Relaxed structures from a DFT study of these cases:
- the reaction IMe → C5H7N2* + H* (by C-H scission; IMe = 1,3-dimethylimidazol-2-ylidene) on bare Cu(111)
- 1,3-dimethylimidazol-2-ylidene adsorbed on bare Cu(111)

They can include metastable forms and reference structures, such as a clean host or a free molecule. Learned potentials proposed many of the starting structures, and made any amorphous part.

A slab (C5Cu64H8N2), relaxed in r2SCAN+rVV10 with the first 32 atoms held:
79
Lattice="10.07 0 0 -5.035 8.7209 0 0 0 27.5" pbc="T T F"
Cu 0 1.454 6
Cu 2.518 1.454 6
Cu 5.035 1.454 6
Cu 7.552 1.454 6
Cu -1.259 3.634 6
Cu 1.259 3.634 6
Cu 3.776 3.634 6
Cu 6.294 3.634 6
Cu -2.518 5.814 6
Cu 0 5.814 6
Cu 2.518 5.814 6
Cu 5.035 5.814 6
Cu -3.776 7.994 6
Cu -1.259 7.994 6
Cu 1.259 7.994 6
Cu 3.776 7.994 6
Cu 1.259 0.727 8.056
Cu 3.776 0.727 8.056
Cu 6.294 0.727 8.056
Cu 8.811 0.727 8.056
Cu 0 2.907 8.056
Cu 2.518 2.907 8.056
Cu 5.035 2.907 8.056
Cu 7.552 2.907 8.056
Cu -1.259 5.087 8.056
Cu 1.259 5.087 8.056
Cu 3.776 5.087 8.056
Cu 6.294 5.087 8.056
Cu -2.518 7.267 8.056
Cu 0 7.267 8.056
Cu 2.518 7.267 8.056
Cu 5.035 7.267 8.056
Cu 2.515 0.007 10.095
Cu 5.027 0.008 10.095
Cu 7.539 0.005 10.08
Cu 10.064 0.005 10.087
Cu -1.266 2.191 10.091
Cu 1.256 2.188 10.093
Cu 3.769 2.184 10.096
Cu 6.28 2.213 10.143
Cu 5.049 4.347 10.143
Cu -0.01 4.368 10.096
Cu 2.513 4.363 10.094
Cu -3.777 6.542 10.092
Cu -1.266 6.543 10.098
Cu 1.246 6.543 10.087
Cu 3.766 6.54 10.08
Cu 7.517 4.35 10.155
Cu 5.01 1.449 12.131
Cu 7.555 1.448 12.082
Cu 0.003 1.457 12.117
Cu 2.505 1.457 12.14
Cu -1.249 3.641 12.13
Cu 1.25 3.64 12.14
Cu 3.749 3.63 12.126
Cu -2.517 5.835 12.135
Cu -0.007 5.821 12.139
Cu 2.499 5.821 12.114
Cu 5.023 5.837 12.082
Cu -3.782 8.01 12.121
Cu -1.267 8 12.142
Cu 1.246 7.993 12.117
Cu 3.767 8 12.101
Cu 6.284 3.638 12.509
H 6.947 0.858 14.389
H 8.455 1.807 14.382
H 4.062 5.449 14.402
H 5.577 6.386 14.37
C 6.271 3.632 14.492
C 7.574 1.538 14.975
C 4.955 5.717 14.975
N 6.831 2.721 15.347
N 5.696 4.533 15.347
H 7.899 1.029 15.881
H 4.653 6.24 15.881
C 6.611 3.048 16.664
C 5.895 4.193 16.664
H 6.981 2.443 17.472
H 5.512 4.788 17.473

A slab (C5Cu64H8N2), relaxed in r2SCAN+rVV10 with the first 32 atoms held:
79
Lattice="10.07 0 0 -5.035 8.7209 0 0 0 27.5" pbc="T T F"
Cu 0 1.454 6
Cu 2.518 1.454 6
Cu 5.035 1.454 6
Cu 7.552 1.454 6
Cu -1.259 3.634 6
Cu 1.259 3.634 6
Cu 3.776 3.634 6
Cu 6.294 3.634 6
Cu -2.518 5.814 6
Cu 0 5.814 6
Cu 2.518 5.814 6
Cu 5.035 5.814 6
Cu -3.776 7.994 6
Cu -1.259 7.994 6
Cu 1.259 7.994 6
Cu 3.776 7.994 6
Cu 1.259 0.727 8.056
Cu 3.776 0.727 8.056
Cu 6.294 0.727 8.056
Cu 8.811 0.727 8.056
Cu 0 2.907 8.056
Cu 2.518 2.907 8.056
Cu 5.035 2.907 8.056
Cu 7.552 2.907 8.056
Cu -1.259 5.087 8.056
Cu 1.259 5.087 8.056
Cu 3.776 5.087 8.056
Cu 6.294 5.087 8.056
Cu -2.518 7.267 8.056
Cu 0 7.267 8.056
Cu 2.518 7.267 8.056
Cu 5.035 7.267 8.056
Cu -0.005 0.007 10.082
Cu 2.508 0.007 10.083
Cu 5.022 0.009 10.089
Cu 7.548 0.009 10.089
Cu 1.251 2.213 10.141
Cu 3.771 2.193 10.095
Cu 6.286 2.187 10.1
Cu 8.801 2.193 10.096
Cu 5.023 4.364 10.102
Cu 7.549 4.364 10.103
Cu -1.27 6.543 10.089
Cu 1.251 6.542 10.088
Cu 3.771 6.543 10.087
Cu 6.286 6.535 10.087
Cu 0.017 4.346 10.154
Cu 2.485 4.345 10.151
Cu 2.529 1.45 12.097
Cu -0.031 1.452 12.095
Cu 5.029 1.461 12.14
Cu 7.539 1.461 12.14
Cu 6.284 3.642 12.143
Cu -2.529 5.821 12.137
Cu -0.025 5.838 12.101
Cu 2.521 5.837 12.095
Cu 5.027 5.821 12.136
Cu -3.785 7.986 12.095
Cu -1.269 8.001 12.128
Cu 1.248 8.023 12.099
Cu 3.767 8.002 12.123
Cu -1.281 3.637 12.153
Cu 3.779 3.637 12.152
Cu 1.25 3.641 12.518
H 2.041 0.885 14.401
H 0.265 0.968 14.405
H 2.267 6.309 14.391
H 0.491 6.384 14.417
C 1.268 3.637 14.507
C 1.166 1.171 14.993
C 1.377 6.101 14.994
N 1.232 2.568 15.361
N 1.323 4.704 15.362
H 1.14 0.571 15.902
H 1.417 6.7 15.903
C 1.267 2.96 16.678
C 1.324 4.309 16.679
H 1.25 2.251 17.487
H 1.364 5.016 17.488

A slab (C5Cu64H8N2), relaxed in r2SCAN+rVV10 with the first 32 atoms held:
79
Lattice="10.07 0 0 -5.035 8.7209 0 0 0 27.5" pbc="T T F"
Cu 0 1.454 6
Cu 2.518 1.454 6
Cu 5.035 1.454 6
Cu 7.552 1.454 6
Cu -1.259 3.634 6
Cu 1.259 3.634 6
Cu 3.776 3.634 6
Cu 6.294 3.634 6
Cu -2.518 5.814 6
Cu 0 5.814 6
Cu 2.518 5.814 6
Cu 5.035 5.814 6
Cu -3.776 7.994 6
Cu -1.259 7.994 6
Cu 1.259 7.994 6
Cu 3.776 7.994 6
Cu 1.259 0.727 8.056
Cu 3.776 0.727 8.056
Cu 6.294 0.727 8.056
Cu 8.811 0.727 8.056
Cu 0 2.907 8.056
Cu 2.518 2.907 8.056
Cu 5.035 2.907 8.056
Cu 7.552 2.907 8.056
Cu -1.259 5.087 8.056
Cu 1.259 5.087 8.056
Cu 3.776 5.087 8.056
Cu 6.294 5.087 8.056
Cu -2.518 7.267 8.056
Cu 0 7.267 8.056
Cu 2.518 7.267 8.056
Cu 5.035 7.267 8.056
Cu -0.004 0.009 10.08
Cu 7.542 0.009 10.08
Cu 1.254 2.182 10.093
Cu 3.77 2.184 10.097
Cu 6.282 2.183 10.097
Cu 8.801 2.19 10.088
Cu -0.011 4.365 10.096
Cu 2.509 4.359 10.093
Cu 5.027 4.36 10.096
Cu 7.547 4.366 10.099
Cu 1.245 6.542 10.092
Cu 3.769 6.543 10.088
Cu 6.291 6.54 10.092
Cu -2.499 8.715 10.144
Cu -0.036 8.716 10.145
Cu -1.268 6.576 10.155
Cu -0.016 1.466 12.112
Cu 2.508 1.479 12.124
Cu 5.025 1.476 12.135
Cu 7.546 1.464 12.121
Cu -1.269 3.636 12.14
Cu 1.249 3.637 12.14
Cu 3.766 3.643 12.142
Cu 6.283 3.638 12.144
Cu -2.536 5.803 12.138
Cu -0.002 5.8 12.126
Cu 2.517 5.808 12.116
Cu 5.019 5.811 12.125
Cu -3.802 7.991 12.083
Cu 1.265 7.998 12.084
Cu 3.767 7.999 12.102
Cu -1.268 7.996 12.512
H -4.034 7.401 14.343
H 1.146 0.454 14.438
H 1.346 6.815 14.437
H 1.508 8.587 14.353
C -1.268 7.993 14.496
C 1.187 7.749 14.983
C -3.723 8.239 14.978
N -2.333 8.1 15.35
N -0.203 7.896 15.351
H 1.79 7.741 15.89
H -4.329 8.235 15.883
C -0.596 7.941 16.668
C -1.94 8.07 16.667
H 0.109 7.875 17.477
H -2.645 8.142 17.475

A slab (C5Cu64H8N2), relaxed in r2SCAN+rVV10 with the first 32 atoms held:
79
Lattice="10.07 0 0 -5.035 8.7209 0 0 0 27.5" pbc="T T F"
Cu 0 1.454 6
Cu 2.518 1.454 6
Cu 5.035 1.454 6
Cu 7.552 1.454 6
Cu -1.259 3.634 6
Cu 1.259 3.634 6
Cu 3.776 3.634 6
Cu 6.294 3.634 6
Cu -2.518 5.814 6
Cu 0 5.814 6
Cu 2.518 5.814 6
Cu 5.035 5.814 6
Cu -3.776 7.994 6
Cu -1.259 7.994 6
Cu 1.259 7.994 6
Cu 3.776 7.994 6
Cu 1.259 0.727 8.056
Cu 3.776 0.727 8.056
Cu 6.294 0.727 8.056
Cu 8.811 0.727 8.056
Cu 0 2.907 8.056
Cu 2.518 2.907 8.056
Cu 5.035 2.907 8.056
Cu 7.552 2.907 8.056
Cu -1.259 5.087 8.056
Cu 1.259 5.087 8.056
Cu 3.776 5.087 8.056
Cu 6.294 5.087 8.056
Cu -2.518 7.267 8.056
Cu 0 7.267 8.056
Cu 2.518 7.267 8.056
Cu 5.035 7.267 8.056
Cu -0.003 0.006 10.08
Cu 2.509 0.009 10.095
Cu 5.021 0.007 10.094
Cu 7.542 0.006 10.088
Cu 1.255 2.213 10.142
Cu 3.767 2.185 10.097
Cu 6.28 2.188 10.095
Cu 8.801 2.192 10.092
Cu 2.486 4.346 10.143
Cu 5.023 4.363 10.095
Cu 7.546 4.368 10.098
Cu -1.269 6.543 10.098
Cu 1.244 6.543 10.092
Cu 3.769 6.54 10.08
Cu 6.289 6.543 10.088
Cu 0.018 4.35 10.157
Cu -0.024 1.45 12.082
Cu 2.522 1.45 12.129
Cu 5.027 1.459 12.14
Cu 7.529 1.458 12.121
Cu -1.29 3.642 12.134
Cu 3.782 3.631 12.13
Cu 6.281 3.641 12.142
Cu -2.532 5.822 12.14
Cu -0.022 5.837 12.133
Cu 2.51 5.835 12.083
Cu 5.032 5.821 12.116
Cu -3.784 7.993 12.115
Cu -1.271 8.001 12.142
Cu 1.243 8.013 12.12
Cu 3.765 8.001 12.101
Cu 1.245 3.639 12.512
H 0.724 0.819 14.418
H -0.823 1.7 14.366
H 3.356 5.56 14.39
H 1.801 6.429 14.392
C 1.254 3.633 14.497
C 0.055 1.477 14.981
C 2.461 5.784 14.98
N 0.736 2.697 15.352
N 1.781 4.564 15.351
H -0.268 0.967 15.887
H 2.756 6.31 15.887
C 0.934 3.038 16.669
C 1.594 4.217 16.668
H 0.591 2.419 17.478
H 1.941 4.834 17.477

A slab (C5Cu64H8N2), relaxed in r2SCAN+rVV10 with the first 32 atoms held:
79
Lattice="10.07 0 0 -5.035 8.7209 0 0 0 27.5" pbc="T T F"
Cu 0 1.454 6
Cu 2.518 1.454 6
Cu 5.035 1.454 6
Cu 7.552 1.454 6
Cu -1.259 3.634 6
Cu 1.259 3.634 6
Cu 3.776 3.634 6
Cu 6.294 3.634 6
Cu -2.518 5.814 6
Cu 0 5.814 6
Cu 2.518 5.814 6
Cu 5.035 5.814 6
Cu -3.776 7.994 6
Cu -1.259 7.994 6
Cu 1.259 7.994 6
Cu 3.776 7.994 6
Cu 1.259 0.727 8.056
Cu 3.776 0.727 8.056
Cu 6.294 0.727 8.056
Cu 8.811 0.727 8.056
Cu 0 2.907 8.056
Cu 2.518 2.907 8.056
Cu 5.035 2.907 8.056
Cu 7.552 2.907 8.056
Cu -1.259 5.087 8.056
Cu 1.259 5.087 8.056
Cu 3.776 5.087 8.056
Cu 6.294 5.087 8.056
Cu -2.518 7.267 8.056
Cu 0 7.267 8.056
Cu 2.518 7.267 8.056
Cu 5.035 7.267 8.056
Cu -0.003 0.006 10.08
Cu 2.509 0.009 10.095
Cu 5.022 0.007 10.094
Cu 7.542 0.006 10.088
Cu 1.256 2.214 10.143
Cu 3.768 2.185 10.097
Cu 6.281 2.188 10.095
Cu 8.802 2.192 10.092
Cu 2.487 4.346 10.143
Cu 5.023 4.363 10.095
Cu 7.546 4.367 10.098
Cu -1.268 6.543 10.098
Cu 1.244 6.543 10.092
Cu 3.77 6.54 10.08
Cu 6.29 6.543 10.088
Cu 0.018 4.35 10.157
Cu -0.023 1.449 12.082
Cu 2.523 1.45 12.13
Cu 5.028 1.457 12.141
Cu 7.53 1.458 12.12
Cu -1.289 3.641 12.134
Cu 3.782 3.63 12.13
Cu 6.282 3.64 12.142
Cu -2.531 5.822 12.139
Cu -0.022 5.837 12.134
Cu 2.51 5.835 12.082
Cu 5.032 5.821 12.116
Cu -3.784 7.993 12.116
Cu -1.271 8.001 12.142
Cu 1.244 8.011 12.12
Cu 3.765 8 12.102
Cu 1.245 3.641 12.512
H 3.346 5.55 14.35
H 0.652 0.861 14.358
H -0.893 1.743 14.425
H 1.81 6.448 14.436
C 1.253 3.636 14.496
C 0.018 1.501 14.98
C 2.48 5.777 14.981
N 0.724 2.707 15.351
N 1.793 4.56 15.351
H -0.249 0.959 15.886
H 2.826 6.273 15.886
C 0.929 3.044 16.667
C 1.603 4.214 16.668
H 0.581 2.426 17.476
H 1.963 4.824 17.477

A slab (C5Cu64H8N2), relaxed in r2SCAN+rVV10 with the first 32 atoms held:
79
Lattice="10.07 0 0 -5.035 8.7209 0 0 0 27.5" pbc="T T F"
Cu 0 1.454 6
Cu 2.518 1.454 6
Cu 5.035 1.454 6
Cu 7.552 1.454 6
Cu -1.259 3.634 6
Cu 1.259 3.634 6
Cu 3.776 3.634 6
Cu 6.294 3.634 6
Cu -2.518 5.814 6
Cu 0 5.814 6
Cu 2.518 5.814 6
Cu 5.035 5.814 6
Cu -3.776 7.994 6
Cu -1.259 7.994 6
Cu 1.259 7.994 6
Cu 3.776 7.994 6
Cu 1.259 0.727 8.056
Cu 3.776 0.727 8.056
Cu 6.294 0.727 8.056
Cu 8.811 0.727 8.056
Cu 0 2.907 8.056
Cu 2.518 2.907 8.056
Cu 5.035 2.907 8.056
Cu 7.552 2.907 8.056
Cu -1.259 5.087 8.056
Cu 1.259 5.087 8.056
Cu 3.776 5.087 8.056
Cu 6.294 5.087 8.056
Cu -2.518 7.267 8.056
Cu 0 7.267 8.056
Cu 2.518 7.267 8.056
Cu 5.035 7.267 8.056
Cu 2.513 0.009 10.08
Cu 10.059 0.009 10.08
Cu 1.25 2.19 10.088
Cu 3.771 2.182 10.094
Cu 6.287 2.184 10.097
Cu 8.799 2.183 10.096
Cu -0.006 4.366 10.099
Cu 2.506 4.365 10.097
Cu 5.027 4.359 10.094
Cu 7.545 4.359 10.095
Cu -1.261 6.54 10.092
Cu 3.763 6.542 10.092
Cu 6.286 6.543 10.088
Cu 0.019 8.715 10.144
Cu 2.481 8.716 10.144
Cu 1.25 6.575 10.155
Cu -0.005 1.464 12.119
Cu 2.502 1.465 12.114
Cu 5.025 1.478 12.127
Cu 7.543 1.476 12.134
Cu -1.269 3.638 12.144
Cu 1.248 3.636 12.139
Cu 3.766 3.637 12.141
Cu 6.284 3.642 12.141
Cu -2.535 5.809 12.122
Cu -0.018 5.802 12.136
Cu 2.516 5.8 12.129
Cu 5.034 5.808 12.117
Cu -3.786 7.999 12.102
Cu -1.285 7.992 12.083
Cu 3.782 7.997 12.083
Cu 1.249 7.997 12.511
H 3.626 0.347 14.426
H 3.902 6.922 14.417
H -1.497 7.29 14.352
H 3.999 8.701 14.361
C 1.249 7.996 14.495
C 3.711 7.842 14.978
C -1.213 8.144 14.977
N 2.316 7.931 15.349
N 0.181 8.056 15.349
H 4.315 7.84 15.884
H -1.819 8.131 15.882
C 1.923 7.948 16.666
C 0.574 8.027 16.666
H 2.629 7.9 17.475
H -0.133 8.064 17.475

A slab (C5Cu64H8N2), relaxed in r2SCAN+rVV10 with the first 32 atoms held:
79
Lattice="10.07 0 0 -5.035 8.7209 0 0 0 27.5" pbc="T T F"
Cu 0 1.454 6
Cu 2.518 1.454 6
Cu 5.035 1.454 6
Cu 7.552 1.454 6
Cu -1.259 3.634 6
Cu 1.259 3.634 6
Cu 3.776 3.634 6
Cu 6.294 3.634 6
Cu -2.518 5.814 6
Cu 0 5.814 6
Cu 2.518 5.814 6
Cu 5.035 5.814 6
Cu -3.776 7.994 6
Cu -1.259 7.994 6
Cu 1.259 7.994 6
Cu 3.776 7.994 6
Cu 1.259 0.727 8.056
Cu 3.776 0.727 8.056
Cu 6.294 0.727 8.056
Cu 8.811 0.727 8.056
Cu 0 2.907 8.056
Cu 2.518 2.907 8.056
Cu 5.035 2.907 8.056
Cu 7.552 2.907 8.056
Cu -1.259 5.087 8.056
Cu 1.259 5.087 8.056
Cu 3.776 5.087 8.056
Cu 6.294 5.087 8.056
Cu -2.518 7.267 8.056
Cu 0 7.267 8.056
Cu 2.518 7.267 8.056
Cu 5.035 7.267 8.056
Cu 2.504 0.015 10.111
Cu 5.025 0.016 10.105
Cu -1.247 2.171 10.116
Cu 1.253 2.171 10.113
Cu 3.766 2.18 10.069
Cu 6.28 2.177 10.111
Cu -0.011 4.36 10.086
Cu 2.524 4.351 10.092
Cu 5.021 4.358 10.105
Cu 7.544 4.36 10.09
Cu -1.271 6.546 10.087
Cu 1.252 6.55 10.085
Cu 6.283 6.55 10.092
Cu 3.774 6.572 10.125
Cu 2.534 8.713 10.132
Cu 10.044 0.013 10.158
Cu 7.525 1.465 12.121
Cu 6.304 3.646 12.133
Cu -1.277 3.658 12.117
Cu 1.24 3.678 12.093
Cu -2.525 5.814 12.136
Cu -0.019 5.823 12.121
Cu 2.494 5.799 12.086
Cu 5.04 5.796 12.12
Cu -3.763 7.974 12.122
Cu -1.268 7.974 12.132
Cu 1.224 7.996 12.116
Cu 0.027 1.499 12.235
Cu 2.537 1.458 12.17
Cu 5.021 1.459 12.19
Cu 3.773 3.629 12.17
Cu 3.748 7.97 12.319
H 3.77 2.193 13.143
C 0.235 1.545 14.21
C 3.93 8.14 14.247
H 1.281 1.546 14.534
H 1.792 6.349 14.549
H -0.22 2.465 14.591
H 3.274 5.371 14.604
N 9.644 0.42 14.867
C 2.7 6.144 15.123
N 3.484 7.352 15.267
H 2.424 5.785 16.113
C 9.622 0.258 16.234
C 3.879 7.853 16.487
H 0.037 0.954 16.894
H 3.624 7.368 17.412
